Relaxed structures: amorphous Ta55Ba45 oxide

A learned potential made each cell by melting and quenching, and DFT then relaxed it at 0 K.

A cell of the glass, with its volume free (Ba16O66Ta20), relaxed in r2SCAN+rVV10:
102
Lattice="12.0398 0 0 0 12.0398 0 0 0 12.0398" pbc="T T T"
Ba 3.716 7.806 0.031
O 1.069 3.575 0.083
O 5.093 0.259 0.29
Ta 9.563 1.824 0.284
O 2.769 10.234 0.402
O 7.778 1.697 0.632
O 1.649 5.98 0.752
O 5.288 3.711 0.869
Ta 11.764 4.674 0.943
O 5.469 9.604 0.85
O 10.458 3.372 1.179
Ta 4.268 10.994 1.228
O 10.5 6.119 1.345
O 5.959 6.568 1.318
O 11.381 10.214 1.319
Ba 2.88 2.681 1.807
Ta 5.531 4.968 2.106
O 8.917 7.977 2.248
O 8.278 10.847 2.164
Ta 10.102 11.274 2.177
O 10.057 1.151 2.276
O 2.769 0.002 2.471
O 2.806 7.793 2.578
O 0.587 4.6 2.659
O 3.758 5.168 2.8
Ta 1.896 6.226 2.908
O 7.002 4.181 3.061
Ta 10.194 6.943 3.052
Ba 6.682 8.952 3.117
Ba 1.101 9.734 3.069
O 5.127 11.12 3.103
O 0.077 7.236 3.243
Ba 7.194 1.212 3.384
O 4.643 1.639 3.878
O 9.71 5.329 3.935
O 10.794 11.048 3.892
Ba 11.126 2.777 3.982
Ta 3.735 0.06 4.059
O 1.75 2.371 4.122
O 7.274 6.518 4.38
O 2.076 6.007 4.723
O 3.166 10.212 4.711
Ta 7.879 4.587 4.774
O 8.717 2.952 4.943
O 9.736 7.965 4.895
Ba 4.525 6.403 5.505
O 2.678 0.609 5.693
O 6.238 4.09 5.664
O 7.361 0.048 5.831
O 0.889 9.044 5.767
Ta 2.115 2.61 5.911
Ta 8.207 7.463 5.922
O 6.61 8.433 5.882
Ba 12.022 6.349 6.101
O 3.547 3.848 6.237
O 0.449 3.303 6.271
O 8.502 5.631 6.442
Ta 2.551 9.594 6.419
Ba 10.722 10.355 6.41
O 4.785 1.527 6.965
O 3.397 8.098 7.034
O 4.391 10.746 6.967
Ta 5.233 3.375 7.21
Ta 7.725 0.825 7.441
O 9.558 0.996 7.488
O 8.705 8.43 7.548
Ta 3.463 0.194 7.582
O 1.935 10.912 7.717
O 2.113 1.764 7.805
O 5.577 5.394 7.768
O 6.972 2.601 7.854
O 11.289 7.86 8.112
Ba 6.097 9.301 8.248
O 11.264 5.073 8.342
Ba 11.495 2.343 8.63
Ba 8.673 4.403 8.74
O 7.137 11.799 8.854
O 4.502 3.513 9
O 10.306 10.455 9.036
Ta 9.646 8.767 9.324
O 3.811 0.548 9.408
Ta 11.408 6.536 9.5
O 1.711 3.77 9.553
Ta 5.178 5.511 9.648
O 9.438 6.584 9.674
Ta 2.525 2.004 9.909
O 1.358 6.618 9.865
O 5.272 7.335 9.881
O 8.072 8.973 10.334
O 1.029 1.069 10.374
O 6.709 4.907 10.456
O 9.595 2.553 10.607
O 10.967 8.29 10.655
Ba 5.958 2.208 10.83
Ta 1.762 5.088 10.932
O 3.657 5.354 10.894
Ba 0.208 10.638 10.991
O 11.646 5.319 11.117
O 3.447 2.378 11.414
Ba 7.482 11.075 11.594
Ba 8.241 6.865 11.946
O 9.976 0.002 12.027

A cell of the glass, with its volume free (Ba16O66Ta20), relaxed in r2SCAN+rVV10:
102
Lattice="11.8708 0 0 0 11.8708 0 0 0 11.8708" pbc="T T T"
O 11.26 1.815 0.008
Ta 0.687 3.204 0.031
O 10.877 4.33 0.063
O 6.054 9.654 0.087
O 4.376 5.558 0.228
Ta 1.464 9.189 0.191
Ba 7.128 7.113 0.259
O 1.59 7.361 0.378
O 4.579 2.631 0.568
O 6.852 4.474 0.645
Ba 8.814 2.802 0.675
Ta 4.346 10.001 0.742
O 6.905 0.867 1.144
Ta 11.368 5.957 1.058
O 1.068 4.742 1.26
O 9.211 8.575 1.422
O 11.65 9.294 1.423
O 2.227 10.358 1.462
Ta 5.201 1.117 1.708
O 1.473 2.237 1.692
O 9.639 5.862 1.819
O 4.182 8.49 1.771
Ba 11.582 0.1 1.923
Ba 2.933 6.172 2.289
O 4.842 11.141 2.297
Ba 7.754 10.613 2.528
O 7.075 6.715 2.731
O 0.096 6.883 2.659
O 9.168 1.131 2.914
O 8.546 3.963 3.077
Ta 10.873 8.576 3.169
O 5.226 1.915 3.358
O 11.212 3.012 3.369
Ta 1.208 2.71 3.527
Ta 8.498 5.906 3.453
O 10.08 10.248 3.53
O 2.406 4.051 3.801
O 1.7 0.8 3.93
Ta 9.364 2.522 4.095
O 9.712 7.309 4.113
Ba 3.2 9.49 4.093
O 0.317 8.961 4.417
Ba 4.934 4.227 4.667
O 3.502 6.618 4.836
O 6.853 10.636 4.998
O 7.522 5.441 5.092
O 7.742 2.692 5.225
O 9.866 4.2 5.473
O 10.219 1.541 5.588
O 0.904 2.51 5.615
O 3.733 11.406 5.664
Ta 2.407 0.843 5.756
Ba 0.338 6.66 5.852
Ba 10.826 10.887 5.968
Ba 5.929 1.009 6.095
O 5.32 8.407 6.076
O 3.603 2.231 6.166
Ta 8.143 4.223 6.461
O 8.67 9.075 6.469
Ta 6.773 9.521 6.454
Ta 3.696 7.107 6.648
O 2.53 8.573 6.599
Ta 11.151 2.955 6.73
O 5.289 5.663 6.912
O 1.406 0.004 7.065
O 0.01 4.608 7.225
O 2.498 5.954 7.514
O 6.827 3.206 7.573
O 6.259 10.765 7.739
O 9.382 3.346 7.787
O 7.955 5.706 7.752
O 10.647 7.569 7.947
Ba 2.275 3.42 8.087
O 11.742 2.089 8.207
Ta 6.22 6.473 8.322
O 7.21 8.18 8.328
Ta 9.226 8.651 8.324
Ba 3.502 10.292 8.263
O 4.58 7.569 8.525
O 9.87 10.364 8.452
O 3.992 0.863 9.061
Ta 7.846 2.868 9.236
Ba 10.633 5.308 9.43
O 8.743 1.296 9.603
Ba 11.267 0.281 9.816
O 6.009 5.532 9.938
O 3.909 3.549 10.133
Ba 2.852 6.305 10.187
O 8.544 4.179 10.277
O 8.973 8.521 10.325
Ba 7.193 11.311 10.321
O 6.333 2.495 10.374
O 1.102 4.232 10.364
Ta 3.747 1.688 10.668
O 0.104 9.708 10.832
O 1.908 1.74 10.888
O 3.123 9.441 11.043
Ta 5.431 4.185 11.419
O 10.931 7.14 11.531
O 4.321 0.162 11.836
Ta 10.158 9.114 11.763
O 9.6 10.891 11.803

A cell of the glass, with its volume free (Ba16O66Ta20), relaxed in r2SCAN+rVV10:
102
Lattice="11.7993 0 0 0 11.7993 0 0 0 11.7993" pbc="T T T"
Ta 3.942 7.523 0.07
Ta 9.354 7.51 0.164
O 4.707 9.195 0.169
O 3.622 5.065 0.301
O 1.939 10.857 0.396
O 11.146 7.471 0.529
O 5.768 6.509 0.55
Ta 0.816 9.412 0.601
Ba 4.361 0.037 0.722
O 11.122 10.357 1.158
O 6.881 11.504 1.304
O 3.124 2.407 1.474
Ba 0.33 1.162 1.677
O 8.532 7.643 1.794
O 5.592 3.645 1.969
Ta 5.001 5.515 2.031
Ba 1.164 5.994 1.964
O 3.746 7.059 2.04
O 8.78 1.457 2.207
O 1.311 8.765 2.382
Ba 6.105 8.85 2.572
O 9.426 4.099 2.67
Ta 7.208 0.596 2.91
O 0.594 3.541 2.993
O 5.302 1.061 3.089
Ta 4.337 2.794 3.244
O 3.501 4.582 3.19
O 3.818 10.335 3.192
Ba 10.028 9.68 3.322
O 6.042 6.156 3.382
Ta 9.371 2.667 3.804
Ta 2.178 9.773 3.806
O 0.871 11.084 3.754
O 7.573 10.968 3.984
O 10.753 1.455 4.072
Ba 8.736 6.12 4.124
O 2.667 2.062 4.193
O 11.203 7.412 4.234
O 7.69 1.923 4.487
Ta 1.478 3.564 4.575
O 1.548 5.483 4.656
O 7.476 8.371 4.721
O 2.208 8.073 4.815
O 5.102 3.139 4.875
O 9.404 3.875 5.409
Ba 4.236 5.658 5.547
Ba 4.605 0.204 5.644
Ta 0.585 6.901 5.561
O 10.208 10.278 5.804
O 2.58 10.353 5.787
O 0.157 3.148 5.871
Ba 0.299 0.44 6.056
O 6.655 6.162 6.282
O 4.764 8.208 6.333
O 2.611 3.678 6.403
Ta 6.908 8.065 6.424
O 11.278 5.767 6.52
Ba 8.275 0.024 6.614
Ba 7.04 3.548 6.627
Ta 2.981 8.651 6.749
O 0.403 8.498 6.759
O 8.98 7.826 6.873
O 2.309 6.874 7.049
Ta 10.555 3.845 7.09
O 6.63 9.846 7.051
Ta 10.473 9.173 7.254
O 6.182 1.156 7.425
O 9.89 2.19 7.484
O 8.994 5.004 7.88
Ta 2.851 2.99 8.093
O 3.588 1.19 8.175
O 4.736 3.53 8.194
O 11.464 10.512 8.291
O 3.088 9.401 8.425
O 1.079 2.107 8.513
O 9.08 10.023 8.503
Ta 8.923 6.708 8.633
O 7.171 7.368 8.632
O 11.434 4.364 8.793
O 10.494 7.771 8.934
Ta 5.48 1.694 9.097
Ba 5.709 9.44 9.449
Ba 1.262 6.734 9.464
Ba 1.826 11.475 9.545
O 6.948 2.743 9.591
O 2.428 4.132 9.558
Ta 10.311 10.159 9.996
O 5.666 0.157 10.145
Ba 5.846 5.135 10.069
O 4.195 7.105 10.069
Ta 0.331 3.164 10.17
O 0.233 9.411 10.508
O 10.23 0.034 10.571
O 8.782 6.276 10.58
O 4.337 2.532 10.696
O 10.654 2.642 11.046
O 1.619 1.89 11.07
O 9.039 9.161 11.16
Ba 8.37 1.555 11.391
Ta 2.907 3.346 11.635
O 1.043 4.316 11.579
O 2.048 7.821 11.761

A cell of the glass, with its volume free (Ba16O66Ta20), relaxed in r2SCAN+rVV10:
102
Lattice="11.9571 0 0 0 11.9571 0 0 0 11.9571" pbc="T T T"
Ba 11.613 1.782 0.04
O 8.373 1.928 0.138
Ba 7.703 11.466 0.525
O 7.011 4.367 0.559
Ta 3.396 1.006 0.7
O 9.987 3.953 0.705
O 5.447 1.07 0.844
O 11.721 5.656 0.758
O 10.337 11.51 1.019
Ta 2.386 8.14 1.05
Ta 8.163 3.255 1.397
O 4.087 9.264 1.369
Ba 10.803 8.683 1.492
O 2.664 6.417 1.577
O 6.133 6.99 1.728
O 2.252 0.106 1.799
Ba 4.549 4.781 1.81
Ta 6.005 8.797 2.061
O 3.863 2.286 2.159
O 7.831 9.238 2.239
Ta 10.809 4.924 2.375
O 11.175 1.812 2.457
O 1.611 8.689 2.649
O 6.844 2.584 2.71
O 5.784 11.332 2.732
Ta 10.352 0.174 2.807
Ta 5.479 1.214 2.887
O 9.09 4.126 3.019
O 8.564 0.406 3.137
O 10.452 6.593 3.072
O 0.247 4.361 3.37
O 11.12 10.441 3.422
Ba 3.388 10.3 3.73
Ba 1.469 1.944 3.867
Ba 7.864 6.46 3.899
O 5.599 8.764 3.854
O 3.968 0.986 4.189
O 5.339 5.424 4.331
Ba 1.457 6.581 4.342
Ba 7.559 10.392 4.786
O 10.848 0.549 4.894
O 6.279 1.083 4.933
O 2.488 4.128 4.861
O 1.54 11.329 5.121
Ta 11.634 10.794 5.313
Ba 8.553 2.295 5.397
O 0.141 8.779 5.355
O 7.443 4.609 5.946
Ta 4.671 1.208 5.999
O 9.247 7.317 5.971
Ta 5.631 5.095 6.092
O 10 10.017 6.122
O 4.88 3.206 6.161
O 4.085 11.354 6.347
O 2.786 1.75 6.512
Ta 2.872 3.731 6.599
O 6.096 6.98 6.573
Ta 10.754 8.177 6.602
O 3.743 5.453 6.888
O 2.545 9.016 6.936
O 6.182 9.775 6.991
Ta 2.301 10.792 7.02
O 11.915 6.543 7.098
O 7.823 11.778 7.081
O 0.286 11.036 7.223
O 1.131 3.781 7.403
O 10.531 4.153 7.672
O 5.426 1.043 7.898
Ba 8.438 5.912 7.943
Ta 5.7 8.203 7.978
Ta 6.387 11.383 8.166
O 8.369 2.476 8.294
O 5.863 4.955 8.43
O 10.664 8.677 8.369
Ta 0.271 5.194 8.465
Ba 9.86 11.128 8.551
O 3.528 3.493 8.654
O 2.417 11.152 8.822
O 4.305 7.264 8.87
O 7.171 7.922 8.992
Ba 1.71 1.66 9.086
Ta 9.934 3.046 9.066
Ta 4.062 5.283 9.129
O 1.977 5.722 9.099
O 5.135 9.897 9.267
O 10.848 1.429 9.443
Ba 1.355 8.372 9.361
O 11.244 6.39 9.722
O 7.274 11.609 9.764
Ba 6.358 2.693 10.024
O 11.682 3.936 10.032
O 9.072 4.383 10.21
O 4.573 5.054 10.879
O 3.349 8.42 11.085
Ta 4.563 9.802 11.088
Ta 10.508 5.455 11.242
Ba 6.816 6.633 11.231
O 3.844 11.489 11.398
O 2.328 2.039 11.57
O 9.349 6.764 11.768
O 0.868 8.395 11.943
O 6.203 9.327 11.892
